Relaxed point defects in CuZn3InS5 (P1)

Each is one defect in a periodic cell, named by the atoms that it adds and removes. Nearby atoms may have rearranged, and its site needn't be the most stable one. Unless it was free, the lattice is the bulk crystal's, which may come from another functional.

Cu in place of one S atom (Cu9In8S39Zn24, charge +2, atomic moments summing to 0.6 μB), loosely relaxed in r2SCAN:
80
Lattice="6.3189 3.3323 9.6109 6.3229 -3.3293 -9.6107 0.0009 13.3154 -0.0036" pbc="T T T"
Cu 6.334 3.31 -9.59
In 6.298 -0.015 -7.678
S 5.484 4.307 -7.7
In 6.288 6.626 -7.709
S 5.566 -2.379 -7.644
S 8.656 3.328 -5.766
S 5.462 1.174 -5.685
Zn 6.342 3.341 -5.747
S 5.463 7.801 -5.674
Zn 6.284 9.97 -5.659
Cu 8.307 9.072 -4.311
S 8.639 -0.013 -3.998
Zn 6.296 0.016 -3.858
Zn 3.135 4.446 -3.928
S 5.481 4.435 -3.854
Zn 9.493 4.408 -3.95
S 8.594 6.714 -3.897
Zn 3.108 11.1 -3.944
Zn 9.502 11.196 -3.876
Zn 6.214 6.621 -3.806
S 5.467 11.139 -3.831
In 3.162 1.091 -1.984
Zn 6.266 3.359 -1.954
S 8.638 3.458 -1.96
S 8.602 10.019 -1.995
S 5.642 1.108 -1.902
In 9.495 1.102 -1.946
S 2.316 3.442 -1.933
In 3.131 7.74 -1.917
S 5.611 7.763 -1.874
Zn 6.2 10.009 -1.942
S 2.312 10.105 -1.942
In 9.557 7.676 -1.782
S 5.492 4.5 -0.084
S 11.82 4.497 -0.091
S 5.503 11.189 -0.081
S 11.81 11.168 -0.111
Cu 6.361 0.015 -0.008
Cu 12.625 0.006 0.006
Zn 9.499 4.423 0.03
Zn 3.165 4.474 0.018
Cu 6.311 6.651 0.025
Zn 3.187 11.119 0.002
Zn 9.497 11.143 0.032
S 2.296 6.619 0.108
S 2.286 13.273 0.07
S 8.644 13.285 0.072
S 8.597 6.572 0.156
Zn 3.332 1.313 1.552
S 5.537 1.006 1.906
S 8.837 3.301 1.94
In 6.365 3.364 1.937
S 5.488 7.656 1.922
S 2.452 9.995 1.905
In 6.327 9.971 1.91
S 8.809 9.978 1.908
Zn 9.513 1.057 1.99
S 2.473 3.361 1.967
Zn 3.159 7.732 1.982
Zn 9.472 7.72 2.024
Cu 3.186 4.531 3.845
Cu 9.489 4.484 3.816
Cu 3.273 10.779 3.836
Cu 9.481 11.129 3.809
S 8.665 13.279 3.834
S 5.467 4.516 3.927
S 8.661 6.626 3.871
Zn 6.354 6.685 3.872
S 5.471 11.176 3.918
Zn 6.358 13.34 3.869
S 8.639 3.308 5.62
S 8.652 9.976 5.636
Zn 6.311 3.35 5.749
S 5.48 14.454 5.732
S 5.49 7.813 5.755
Zn 6.319 9.994 5.753
Zn 6.27 6.693 7.647
Zn 6.268 13.352 7.64
S 5.644 4.44 7.707
S 5.676 11.096 7.717

Cu in place of one S atom (Cu9In8S39Zn24, charge -2, atomic moments summing to 0.7 μB), loosely relaxed in r2SCAN:
80
Lattice="6.3189 3.3323 9.6109 6.3229 -3.3293 -9.6107 0.0009 13.3154 -0.0036" pbc="T T T"
S 5.5 -2.356 -7.69
In 6.383 6.636 -7.708
In 6.337 -0.033 -7.641
S 5.398 4.358 -7.532
S 8.718 9.879 -5.771
Zn 6.406 9.979 -5.756
S 5.441 1.166 -5.671
S 8.657 3.228 -5.728
Zn 6.364 3.32 -5.663
S 5.493 7.838 -5.747
S 8.605 6.564 -4.116
Zn 9.448 4.467 -3.973
Zn 3.199 11.224 -4.006
S 8.663 -0.045 -3.946
Zn 3.12 4.457 -3.919
Zn 6.346 6.641 -3.91
S 5.538 11.147 -3.906
Zn 9.482 11.053 -3.921
Zn 6.326 0.018 -3.834
S 5.472 4.443 -3.817
S 2.461 10.253 -2.061
In 9.829 7.704 -2.045
S 5.82 7.807 -1.986
Zn 6.334 10.054 -1.986
S 8.641 10.156 -1.966
S 5.623 1.121 -1.876
In 9.485 1.099 -1.928
In 3.126 1.194 -1.872
Zn 6.226 3.388 -1.904
S 8.605 3.434 -1.949
In 3.301 7.73 -1.949
S 2.322 3.571 -1.833
Cu 1.779 6.848 -0.214
S 11.709 4.351 -0.065
S 11.837 11.122 -0.122
S 5.515 11.166 -0.079
Zn 9.364 4.472 0.043
S 5.413 4.553 -0.047
Cu 6.349 6.672 -0.019
Zn 3.185 11.096 -0.032
Zn 9.481 11.096 -0.049
Cu 0.012 13.282 0.01
Cu 6.349 13.317 0.018
S 8.623 6.626 0.096
S 2.311 13.27 0.104
S 8.647 13.288 0.093
Cu 12.053 6.531 0.219
Zn 3.051 4.925 0.339
Zn 3.055 7.313 1.78
S 2.519 9.786 1.791
S 5.499 0.982 1.937
In 6.271 3.338 1.926
S 5.441 7.602 1.898
In 6.273 9.942 1.948
S 8.76 10 1.868
Zn 3.158 1.039 2.006
Zn 9.474 1.081 1.986
S 2.473 3.269 1.964
S 8.757 3.312 1.957
Zn 9.356 7.732 1.995
Cu 3.182 11.005 3.71
Cu 9.538 11.186 3.683
Cu 3.152 4.428 3.83
Cu 9.464 4.508 3.799
S 8.682 13.323 3.844
S 8.611 6.629 3.879
Zn 6.299 6.668 3.876
Zn 6.363 13.305 3.884
S 5.445 4.473 3.962
S 5.489 11.124 3.996
S 8.786 9.976 5.459
S 8.65 3.417 5.665
Zn 6.318 3.278 5.778
S 5.491 7.819 5.776
Zn 6.505 9.969 5.815
S 5.529 14.382 5.805
Zn 6.308 6.686 7.627
S 5.647 4.427 7.712
Zn 6.469 13.294 7.687
S 6.431 10.945 7.991

Cu in place of one Zn atom (Cu9In8S40Zn23, charge -1), relaxed in r2SCAN:
80
Lattice="6.3189 3.3323 9.6109 6.3229 -3.3293 -9.6107 0.0009 13.3154 -0.0036" pbc="T T T"
Cu 6.328 9.953 -9.602
S 5.495 -2.347 -7.694
In 6.319 -0.022 -7.686
S 5.501 4.318 -7.695
In 6.302 6.675 -7.738
S 8.671 3.295 -5.756
S 8.672 9.958 -5.759
S 5.469 1.171 -5.689
Zn 6.356 3.346 -5.748
S 5.467 7.821 -5.685
Zn 6.357 9.988 -5.742
S 8.657 -0.023 -3.96
S 8.656 6.637 -3.956
Zn 6.32 -0.003 -3.86
Zn 3.147 4.453 -3.936
S 5.497 4.461 -3.858
Zn 9.473 4.452 -3.941
Zn 6.32 6.662 -3.856
Zn 3.141 11.084 -3.914
S 5.501 11.121 -3.863
Zn 9.515 11.099 -3.939
Zn 6.274 3.359 -1.964
Zn 6.285 10.016 -1.965
S 2.302 10.097 -1.954
In 3.157 1.064 -1.919
S 5.642 1.107 -1.906
In 9.498 1.067 -1.918
S 2.325 3.429 -1.943
S 8.647 3.428 -1.945
In 9.548 7.746 -1.927
In 3.159 7.782 -1.928
S 5.65 7.762 -1.902
S 8.643 10.093 -1.943
S 5.499 4.501 -0.091
S 11.818 4.501 -0.091
S 11.829 11.147 -0.142
S 5.499 11.158 -0.093
Zn 3.163 4.462 0.018
Zn 9.485 4.463 0.019
Cu 6.336 6.658 0.009
Zn 3.157 11.071 -0.014
Zn 9.533 11.106 0.022
Cu 6.335 13.311 0.003
S 2.311 6.617 0.092
S 8.629 6.622 0.095
S 2.308 13.256 0.098
S 8.628 13.268 0.098
S 5.495 0.979 1.916
S 2.48 3.323 1.93
In 6.314 3.307 1.932
S 8.8 3.328 1.931
S 5.492 7.647 1.917
S 2.475 9.981 1.933
In 6.322 9.982 1.931
S 8.8 9.985 1.936
Zn 3.154 1.066 1.99
Zn 9.47 1.073 1.999
Zn 3.144 7.736 1.991
Zn 9.479 7.738 1.992
Cu 3.173 4.472 3.826
Cu 9.49 4.474 3.827
Cu 3.169 11.13 3.823
Cu 9.486 11.134 3.832
S 5.47 4.499 3.928
S 8.673 6.629 3.853
Zn 6.356 6.667 3.867
S 5.466 11.156 3.926
Zn 6.337 13.345 3.913
S 8.664 13.288 3.851
S 8.655 3.308 5.647
S 5.496 7.787 5.748
S 8.65 9.966 5.657
Zn 6.302 3.276 5.753
Zn 6.3 10.005 5.789
S 5.501 14.432 5.777
Zn 6.267 6.687 7.644
Cu 6.308 13.339 7.637
S 5.652 4.434 7.706
S 5.667 11.121 7.708
Cu 6.325 9.999 9.598

Cu in place of one In atom (Cu9In7S40Zn24, charge -2), relaxed in r2SCAN:
80
Lattice="6.3189 3.3323 9.6109 6.3229 -3.3293 -9.6107 0.0009 13.3154 -0.0036" pbc="T T T"
S 5.497 -2.344 -7.691
In 6.31 -0.006 -7.703
S 5.499 4.309 -7.697
In 6.301 6.641 -7.697
S 8.677 9.96 -5.763
S 5.476 1.173 -5.687
S 8.679 3.303 -5.744
Zn 6.364 3.361 -5.746
S 5.477 7.814 -5.673
Zn 6.364 9.981 -5.738
S 8.668 -0.044 -3.957
Zn 3.157 4.469 -3.972
Zn 6.331 -0.015 -3.865
S 5.502 4.474 -3.859
Zn 9.433 4.571 -3.947
Zn 3.157 11.097 -3.932
Zn 6.443 6.668 -3.838
S 8.714 6.717 -3.832
Zn 9.44 11.024 -3.846
S 5.506 11.108 -3.848
S 2.323 3.439 -1.96
Zn 6.288 3.369 -1.973
Zn 6.381 9.989 -1.956
In 3.168 1.087 -1.924
S 5.648 1.106 -1.91
In 9.476 1.09 -1.922
S 8.648 3.434 -1.949
In 3.171 7.741 -1.936
S 5.629 7.759 -1.904
Cu 9.522 7.753 -1.931
S 8.689 9.948 -1.946
S 2.313 10.097 -1.949
S 5.498 4.513 -0.097
S 11.819 4.512 -0.096
Zn 9.459 11.031 -0.067
S 5.501 11.15 -0.102
S 11.817 11.161 -0.108
Zn 3.165 4.468 0.014
Zn 9.452 4.58 -0.003
Cu 6.41 6.66 0.004
S 8.68 6.701 -0.039
Zn 3.171 11.082 0.023
Cu 0.018 13.304 0.003
Cu 6.345 13.304 0.003
S 2.302 6.622 0.095
S 8.641 13.25 0.087
S 2.321 13.27 0.094
S 5.502 0.996 1.913
S 2.477 3.332 1.93
In 6.335 3.326 1.914
S 8.813 3.332 1.907
S 5.495 7.644 1.901
Zn 9.439 7.684 1.875
S 2.471 9.989 1.948
In 6.339 9.975 1.929
S 8.815 9.982 1.932
Zn 3.156 1.081 2.007
Zn 9.465 1.073 1.98
Zn 3.15 7.737 1.998
Cu 3.171 4.477 3.836
Cu 9.49 4.481 3.81
S 8.678 6.637 3.827
Cu 9.494 11.127 3.829
S 8.67 13.291 3.848
S 5.475 4.504 3.918
Zn 6.362 6.691 3.865
Cu 3.148 11.104 3.893
S 5.464 11.15 3.916
Zn 6.343 13.314 3.878
S 8.657 3.315 5.647
S 8.626 9.972 5.649
Zn 6.305 3.31 5.75
S 5.488 7.792 5.738
Zn 6.258 10.029 5.84
S 5.495 14.441 5.758
Zn 6.249 6.706 7.633
Zn 6.223 13.235 7.649
S 5.645 4.438 7.702
S 5.511 11.084 7.711
Cu 6.308 10.028 9.57

Cu in place of one In atom (Cu9In7S40Zn24, charge -1, atomic moments summing to 0.9 μB), relaxed in r2SCAN:
80
Lattice="6.3189 3.3323 9.6109 6.3229 -3.3293 -9.6107 0.0009 13.3154 -0.0036" pbc="T T T"
S 5.499 -2.344 -7.687
In 6.313 -0.01 -7.698
S 5.49 4.31 -7.711
In 6.294 6.645 -7.687
Zn 6.356 3.349 -5.75
S 8.678 9.961 -5.753
S 5.472 1.17 -5.688
S 8.675 3.309 -5.749
S 5.478 7.819 -5.664
Zn 6.361 9.991 -5.733
S 8.664 -0.04 -3.959
Zn 3.154 4.455 -3.989
Zn 6.327 -0.01 -3.861
S 5.5 4.474 -3.868
Zn 9.449 4.528 -3.936
Zn 9.448 11.047 -3.853
Zn 3.156 11.102 -3.927
Zn 6.401 6.669 -3.826
S 8.699 6.693 -3.809
S 5.505 11.111 -3.843
S 2.33 3.439 -1.971
Zn 6.279 3.363 -1.977
S 8.644 3.426 -1.955
Zn 6.373 10.004 -1.955
In 3.169 1.081 -1.92
S 5.648 1.107 -1.906
In 9.482 1.08 -1.923
In 3.165 7.747 -1.941
Cu 9.538 7.739 -1.938
S 5.624 7.769 -1.898
S 8.69 9.96 -1.941
S 2.312 10.1 -1.933
S 5.5 4.516 -0.102
S 11.821 4.504 -0.105
S 8.669 6.679 -0.088
Zn 9.461 11.045 -0.053
S 5.507 11.153 -0.094
S 11.817 11.168 -0.093
Zn 3.165 4.461 0.007
Zn 9.462 4.537 -0.016
Cu 6.413 6.677 -0.003
Zn 3.177 11.091 0.037
Cu 0.018 13.31 0.006
Cu 6.345 13.308 0.005
S 2.296 6.622 0.085
S 2.319 13.267 0.103
S 8.64 13.252 0.09
S 5.504 0.991 1.918
S 2.478 3.334 1.929
In 6.328 3.324 1.914
S 8.809 3.34 1.903
S 5.497 7.641 1.898
Zn 9.441 7.701 1.853
In 6.334 9.975 1.931
S 8.811 9.981 1.932
Zn 3.16 1.083 2.006
Zn 9.469 1.077 1.982
Zn 3.148 7.728 1.99
S 2.472 9.986 1.98
Cu 3.168 4.482 3.833
Cu 9.485 4.48 3.811
S 8.679 6.638 3.789
Cu 9.494 11.129 3.828
S 5.472 4.502 3.918
Zn 6.363 6.679 3.863
Cu 3.141 11.096 3.924
S 5.467 11.154 3.931
Zn 6.353 13.324 3.882
S 8.676 13.293 3.85
S 8.658 3.317 5.646
S 8.634 9.967 5.646
S 5.495 7.792 5.736
Zn 6.31 3.318 5.752
Zn 6.281 10.013 5.832
S 5.496 14.448 5.759
Zn 6.264 6.693 7.629
S 5.646 4.436 7.705
S 5.524 11.105 7.701
Zn 6.231 13.278 7.655
Cu 6.299 10.02 9.56

Zn in place of one S atom (Cu8In8S39Zn25, charge +2), relaxed in r2SCAN:
80
Lattice="6.3189 3.3323 9.6109 6.3229 -3.3293 -9.6107 0.0009 13.3154 -0.0036" pbc="T T T"
S 5.502 -2.329 -7.739
In 6.297 0.028 -7.687
S 5.492 4.293 -7.697
In 6.288 6.609 -7.728
S 8.667 3.308 -5.756
Zn 8.754 9.639 -5.799
Zn 5.936 10 -5.751
S 5.461 1.175 -5.679
Zn 6.355 3.343 -5.736
S 5.481 7.782 -5.685
S 8.655 -0.012 -3.984
Zn 6.308 0.024 -3.86
Zn 3.149 4.442 -3.937
S 5.493 4.449 -3.854
Zn 9.481 4.427 -3.935
S 8.634 6.645 -3.922
Zn 3.114 11.111 -3.928
Zn 6.284 6.628 -3.811
S 5.49 11.136 -3.837
Zn 9.574 11.25 -3.697
Zn 6.272 3.359 -1.958
Zn 6.255 10.001 -1.954
S 8.636 10.073 -1.956
In 3.168 1.097 -1.947
S 5.646 1.104 -1.9
In 9.494 1.115 -1.923
S 2.322 3.44 -1.935
S 8.641 3.451 -1.947
In 3.167 7.729 -1.913
In 9.529 7.722 -1.876
S 5.644 7.766 -1.889
S 2.329 10.094 -1.939
S 5.493 4.507 -0.094
S 11.814 4.51 -0.104
S 5.516 11.178 -0.097
S 11.814 11.168 -0.112
Cu 6.356 0.009 -0.005
Zn 3.169 4.467 0.014
Zn 9.488 4.458 0.023
Cu 0.013 6.649 0.01
Cu 6.331 6.653 0.016
Zn 3.203 11.117 -0.008
Zn 9.489 11.114 0.027
S 2.3 6.615 0.106
S 8.619 6.613 0.109
S 2.293 13.266 0.097
S 8.635 13.268 0.073
Zn 3.272 1.247 1.714
S 5.527 1 1.908
S 8.817 3.33 1.939
In 6.346 3.365 1.928
S 5.5 7.645 1.918
S 2.464 9.979 1.894
In 6.347 9.955 1.895
S 8.817 9.98 1.928
Zn 9.447 1.084 1.965
S 2.469 3.358 1.964
Zn 3.171 7.696 1.991
Zn 9.473 7.721 2.003
Cu 3.187 4.511 3.838
Cu 9.484 4.483 3.828
Cu 3.337 10.666 3.831
Cu 9.479 11.125 3.826
S 8.684 13.288 3.84
S 5.467 4.511 3.929
S 8.669 6.628 3.859
Zn 6.363 6.679 3.876
S 5.511 11.159 3.924
Zn 6.377 13.341 3.857
S 8.653 3.315 5.644
Zn 6.324 3.36 5.748
S 8.666 9.971 5.652
S 5.518 14.45 5.741
S 5.493 7.795 5.755
Zn 6.341 9.967 5.786
Zn 6.275 6.692 7.646
S 5.644 4.438 7.701
S 5.666 11.1 7.712
Zn 6.288 13.342 7.652
Cu 6.325 16.636 9.582

Zn in place of one S atom (Cu8In8S39Zn25, charge -2), loosely relaxed in r2SCAN:
80
Lattice="6.3189 3.3323 9.6109 6.3229 -3.3293 -9.6107 0.0009 13.3154 -0.0036" pbc="T T T"
S 5.542 -2.312 -7.682
In 6.437 0.03 -7.721
In 6.356 6.679 -7.672
S 5.402 4.387 -7.609
S 8.722 3.364 -5.812
S 5.497 1.181 -5.72
Zn 6.424 3.347 -5.733
S 5.467 7.833 -5.677
Zn 6.365 9.995 -5.724
S 8.684 9.988 -5.699
S 8.675 0.02 -3.995
Zn 9.489 4.434 -3.96
Zn 3.113 4.527 -3.976
S 8.681 6.62 -3.959
Zn 6.33 0 -3.88
S 5.494 4.461 -3.878
Zn 3.138 10.99 -3.86
S 5.511 11.131 -3.854
Zn 9.514 11.157 -3.917
Zn 6.321 6.665 -3.836
S 2.3 3.281 -2.092
In 3.18 0.992 -1.971
Zn 6.238 3.363 -1.976
S 8.617 3.423 -1.971
Zn 6.286 10.013 -1.96
S 5.663 1.088 -1.914
In 9.486 1.083 -1.929
S 5.821 7.785 -1.914
In 9.436 7.758 -1.921
S 2.365 9.977 -1.93
S 8.681 10.151 -1.928
In 3.311 7.261 -1.163
Zn 3.071 4.554 -0.267
S 11.718 4.386 -0.14
S 5.498 4.475 -0.088
Zn 3.131 11.076 -0.06
S 5.497 11.168 -0.093
S 11.837 11.167 -0.09
Cu 0.035 0.006 0.018
Zn 9.403 4.396 0.02
Cu 6.345 6.644 0.022
Cu 6.359 13.304 0.003
S 8.654 6.602 0.127
Cu 12.077 6.627 0.053
Zn 9.515 11.114 0.053
S 2.328 13.264 0.077
S 8.657 13.285 0.105
Zn 1.707 6.233 0.78
Zn 3.056 7.98 1.699
S 5.521 0.942 1.935
S 2.57 3.247 1.866
In 6.302 3.291 1.907
S 5.47 7.658 1.913
In 6.297 9.973 1.928
Zn 3.176 1.02 2.012
Zn 9.522 1.082 2.017
S 8.789 3.306 1.962
Zn 9.389 7.765 2.043
S 8.781 10.017 1.966
S 2.489 10.219 2.015
Cu 3.15 4.508 3.735
Cu 9.521 4.47 3.83
Zn 6.333 6.669 3.847
S 8.711 13.263 3.841
S 5.467 4.487 3.915
S 8.645 6.599 3.862
Cu 9.476 11.086 3.934
Cu 3.238 11.209 3.938
Zn 6.404 13.309 3.881
S 5.515 11.148 3.97
S 8.679 3.225 5.602
Zn 6.346 3.317 5.729
S 5.502 7.797 5.74
Zn 6.435 9.973 5.793
S 8.713 10.015 5.809
S 5.532 14.437 5.76
Zn 6.279 6.644 7.584
S 5.639 4.399 7.692
S 5.616 11.098 7.723
Zn 6.379 13.347 7.667

Zn in place of one S atom (Cu8In8S39Zn25, charge -4), loosely relaxed in r2SCAN:
80
Lattice="6.3189 3.3323 9.6109 6.3229 -3.3293 -9.6107 0.0009 13.3154 -0.0036" pbc="T T T"
Cu 6.304 -3.28 -9.497
In 6.713 0.776 -7.888
S 5.638 -2.013 -7.7
In 6.353 6.673 -7.669
S 5.363 4.386 -7.586
Zn 6.389 10.133 -5.857
S 5.452 1.196 -5.68
S 8.664 3.297 -5.698
Zn 6.351 3.353 -5.657
S 5.504 7.931 -5.723
S 8.716 9.986 -5.722
S 8.676 -0.021 -3.997
Zn 3.083 4.399 -4.01
S 8.489 6.598 -3.998
Zn 6.326 -0.003 -3.896
Zn 9.4 4.513 -3.925
Zn 3.21 11.036 -3.896
S 5.549 11.124 -3.868
S 5.418 4.467 -3.835
Zn 6.215 6.712 -3.809
Zn 9.468 11.074 -3.843
S 2.237 3.274 -2.066
Zn 6.206 3.33 -1.99
S 8.544 3.377 -1.982
In 9.903 7.7 -1.999
In 3.139 0.984 -1.946
S 5.628 1.059 -1.89
In 9.469 1.07 -1.937
S 5.482 7.776 -1.895
Zn 6.233 9.97 -1.934
S 2.534 10.077 -1.932
S 8.555 10.141 -1.93
In 2.973 7.073 -1.451
S 11.463 4.372 -0.29
Zn 3.151 4.542 -0.237
S 5.531 4.485 -0.101
S 11.847 11.154 -0.104
Zn 9.192 4.445 0.033
Cu 6.259 6.705 -0.031
Zn 3.189 11.111 -0.014
Zn 9.484 11.066 -0.042
S 5.529 11.171 -0.033
Cu 6.422 13.298 0.009
S 8.517 6.622 0.103
Cu 11.947 6.585 0.067
S 2.306 13.262 0.108
S 8.715 13.282 0.124
Zn 1.676 6.312 0.825
S 2.8 3.227 1.817
In 6.224 3.265 1.932
S 5.415 7.674 1.921
Zn 3.026 7.895 1.875
S 8.779 10.005 1.918
S 5.579 0.877 1.967
Zn 3.237 0.995 2.007
Zn 9.654 1.125 2.008
S 8.709 3.28 1.965
Zn 9.315 7.713 1.96
In 6.301 9.976 1.999
S 2.5 10.173 2.007
Cu 3.147 4.479 3.741
Cu 9.489 4.443 3.797
S 8.593 6.557 3.815
Zn 6.286 6.671 3.848
Cu 9.547 11.135 3.78
S 8.743 13.294 3.827
Zn 6.433 13.277 3.943
S 5.47 4.465 3.97
Cu 3.192 11.155 3.974
S 5.498 11.127 4.059
S 8.661 3.237 5.61
S 8.789 9.914 5.552
S 5.451 7.828 5.712
Zn 6.326 3.239 5.773
S 5.539 14.346 5.85
Zn 6.503 9.963 5.859
Zn 6.182 6.646 7.563
S 5.626 4.373 7.698
Zn 6.542 13.278 7.742
S 6.672 10.933 7.994

Zn in place of one S atom (Cu8In8S39Zn25, charge +1, atomic moments summing to 0.5 μB), relaxed in r2SCAN:
80
Lattice="6.3189 3.3323 9.6109 6.3229 -3.3293 -9.6107 0.0009 13.3154 -0.0036" pbc="T T T"
S 5.49 -2.364 -7.69
In 6.315 -0.034 -7.68
S 5.49 4.29 -7.703
In 6.265 6.626 -7.693
S 8.666 3.317 -5.755
Zn 8.607 9.717 -5.794
S 5.473 1.168 -5.691
Zn 6.352 3.335 -5.742
S 5.346 7.727 -5.686
Zn 6.159 9.894 -5.709
S 8.651 -0.009 -3.987
Zn 6.297 -0.005 -3.868
Zn 3.149 4.438 -3.932
S 5.492 4.438 -3.852
Zn 9.472 4.438 -3.93
Zn 6.26 6.635 -3.853
S 8.616 6.65 -3.934
Zn 3.116 11.111 -3.929
S 5.461 11.125 -3.856
Zn 9.607 11.226 -3.913
Zn 6.275 3.355 -1.955
Zn 6.267 10.016 -1.992
S 8.658 10.118 -2.041
In 3.174 1.081 -1.883
S 5.655 1.101 -1.909
In 9.505 1.093 -1.931
S 2.324 3.433 -1.932
S 8.647 3.441 -1.944
In 3.17 7.739 -1.918
S 5.649 7.769 -1.904
In 9.498 7.758 -1.9
S 2.327 10.098 -1.928
S 5.497 4.511 -0.095
S 11.829 4.499 -0.09
S 5.503 11.168 -0.115
S 11.82 11.171 -0.104
Cu 0.03 0.004 0.013
Zn 3.169 4.456 0.025
Zn 9.503 4.459 0.021
Cu 0.017 6.647 0.001
Cu 6.332 6.661 0.007
Zn 3.18 11.137 0.01
Zn 9.489 11.118 -0.019
Cu 6.371 13.304 -0.034
S 2.305 6.616 0.1
S 8.622 6.616 0.093
S 8.649 13.274 0.077
S 2.325 13.297 0.188
S 5.604 1.015 1.88
S 8.839 3.339 1.946
In 6.369 3.372 1.925
S 5.486 7.647 1.913
S 2.443 9.989 1.906
In 6.32 9.965 1.885
S 8.788 9.974 1.882
Zn 9.467 1.079 1.99
Zn 3.326 1.187 1.973
S 2.486 3.342 1.958
Zn 3.152 7.716 1.987
Zn 9.471 7.726 1.993
Cu 3.177 4.509 3.827
Cu 9.497 4.491 3.844
Cu 3.314 10.716 3.829
Cu 9.384 11.094 3.811
S 8.678 13.281 3.85
Zn 6.379 13.363 3.847
S 5.467 4.516 3.922
S 8.666 6.636 3.855
Zn 6.356 6.684 3.872
S 5.498 11.173 3.914
S 8.671 3.33 5.67
Zn 6.346 3.377 5.746
S 8.634 9.958 5.668
S 5.569 14.469 5.747
S 5.488 7.8 5.757
Zn 6.312 9.987 5.779
Zn 6.275 6.691 7.649
S 5.661 4.434 7.714
S 5.644 11.104 7.714
Zn 6.288 13.345 7.659

Zn in place of one S atom (Cu8In8S39Zn25, charge -1, atomic moments summing to 0.6 μB), loosely relaxed in r2SCAN:
80
Lattice="6.3189 3.3323 9.6109 6.3229 -3.3293 -9.6107 0.0009 13.3154 -0.0036" pbc="T T T"
S 5.514 -2.334 -7.688
In 6.399 -0.014 -7.68
In 6.35 6.686 -7.688
S 5.463 4.36 -7.625
S 5.483 1.18 -5.705
Zn 6.398 3.335 -5.705
S 8.705 3.308 -5.716
S 5.471 7.826 -5.692
S 8.676 9.917 -5.691
Zn 6.36 9.99 -5.735
S 8.669 -0.014 -3.959
Zn 3.129 4.521 -3.955
S 8.689 6.613 -3.965
Zn 6.326 0.001 -3.868
Zn 9.502 4.441 -3.898
S 5.495 4.466 -3.863
Zn 6.336 6.664 -3.861
Zn 3.152 11.073 -3.932
S 5.51 11.133 -3.869
Zn 9.504 11.117 -3.927
In 3.17 1.022 -1.95
S 2.331 3.352 -2.003
Zn 6.227 3.366 -1.96
Zn 6.297 10.007 -1.988
S 2.344 10.123 -1.986
S 5.653 1.095 -1.907
In 9.497 1.075 -1.917
S 8.614 3.42 -1.94
S 5.806 7.779 -1.94
In 9.448 7.753 -1.93
S 8.683 10.129 -1.931
In 3.222 7.583 -1.447
S 11.76 4.404 -0.106
S 5.433 4.504 -0.09
Zn 3.152 11.101 -0.062
S 5.503 11.155 -0.113
S 11.834 11.167 -0.101
Cu 0.031 0.004 0.014
Zn 3.052 4.347 0.004
Zn 9.427 4.412 0.031
Cu 12.084 6.638 0.031
Cu 6.326 6.651 -0.001
Zn 9.511 11.11 0.04
Cu 6.353 13.297 -0.006
S 8.641 6.605 0.117
S 2.323 13.27 0.097
S 8.648 13.274 0.106
Zn 1.859 6.337 0.538
S 5.52 0.951 1.921
In 6.281 3.306 1.909
S 5.453 7.645 1.905
In 6.308 9.971 1.91
S 8.793 10 1.948
Zn 3.184 0.955 2.046
Zn 9.493 1.082 2.004
S 2.535 3.174 2.004
S 8.771 3.317 1.953
Zn 9.425 7.755 2.026
Zn 3.096 7.866 2.001
S 2.498 10.108 1.958
Cu 3.172 4.476 3.813
Cu 9.505 4.494 3.81
S 8.702 13.27 3.835
S 5.47 4.495 3.922
S 8.656 6.625 3.864
Zn 6.341 6.67 3.853
Cu 3.228 11.136 3.877
S 5.508 11.139 3.942
Cu 9.49 11.106 3.886
Zn 6.397 13.304 3.865
S 8.672 3.294 5.602
Zn 6.34 3.317 5.736
S 8.712 10.012 5.735
S 5.52 14.438 5.739
S 5.516 7.795 5.752
Zn 6.427 9.973 5.76
Zn 6.304 6.662 7.606
Zn 6.352 13.363 7.645
S 5.652 4.418 7.697
S 5.64 11.101 7.702

Zn in place of one S atom (Cu8In8S39Zn25, charge -5, atomic moments summing to 0.6 μB), loosely relaxed in r2SCAN:
80
Lattice="6.3189 3.3323 9.6109 6.3229 -3.3293 -9.6107 0.0009 13.3154 -0.0036" pbc="T T T"
Cu 6.297 10.01 -9.498
In 6.765 0.536 -7.818
S 5.555 -2.121 -7.68
In 6.355 6.654 -7.672
S 5.367 4.373 -7.598
Zn 6.36 10.091 -5.837
Zn 6.335 3.312 -5.68
S 8.651 3.293 -5.703
S 5.499 7.893 -5.723
S 8.697 9.983 -5.731
S 5.35 1.223 -5.629
S 8.65 -0.006 -4.001
Zn 3.093 4.415 -3.99
S 8.516 6.582 -4.018
Zn 6.287 0.049 -3.902
S 5.431 4.467 -3.863
Zn 9.412 4.497 -3.932
Zn 3.213 11.052 -3.895
Zn 9.46 11.095 -3.867
S 5.546 11.156 -3.881
Zn 6.25 6.696 -3.817
S 2.23 3.284 -2.055
Zn 6.232 3.335 -2.021
S 8.567 3.38 -1.986
In 9.905 7.71 -1.998
Zn 6.268 10.015 -1.966
In 3.139 1.004 -1.946
S 5.624 1.071 -1.864
In 9.471 1.073 -1.946
S 5.566 7.838 -1.949
S 2.522 10.107 -1.935
S 8.579 10.186 -1.936
In 3.024 7.154 -1.431
Zn 3.215 4.565 -0.275
S 11.437 4.41 -0.245
S 5.59 4.584 -0.217
S 11.851 11.138 -0.106
Cu 6.282 6.787 -0.048
Zn 3.182 11.121 -0.01
Zn 9.491 11.092 -0.036
S 5.52 11.152 -0.048
Cu 6.431 13.268 -0.004
Zn 9.171 4.439 0.076
S 8.53 6.641 0.109
Cu 11.953 6.587 0.053
S 2.298 13.275 0.113
S 8.71 13.291 0.116
Zn 1.673 6.175 0.76
S 3.246 3.25 1.832
Zn 2.967 7.824 1.841
In 5.944 3.263 1.898
S 5.393 7.666 1.923
S 8.764 10.011 1.904
S 5.622 0.759 1.984
Zn 3.286 0.961 2.007
Zn 9.564 1.162 2.026
S 8.541 3.271 1.962
Zn 9.323 7.72 1.964
In 6.281 9.966 1.993
S 2.5 10.138 1.992
Cu 9.398 4.435 3.762
Cu 3.172 4.497 3.784
S 8.595 6.59 3.824
Cu 9.543 11.123 3.769
Zn 6.296 6.703 3.866
Cu 3.191 11.151 3.95
S 8.744 13.279 3.854
Zn 6.444 13.253 3.97
S 5.505 4.525 4.053
S 5.498 11.106 4.071
S 8.657 3.242 5.625
S 8.793 9.925 5.552
S 5.459 7.84 5.74
Zn 6.337 3.26 5.795
S 5.528 14.365 5.846
Zn 6.517 9.962 5.871
Zn 6.157 6.677 7.623
S 5.627 4.382 7.728
Zn 6.528 13.275 7.722
S 6.669 10.947 7.99
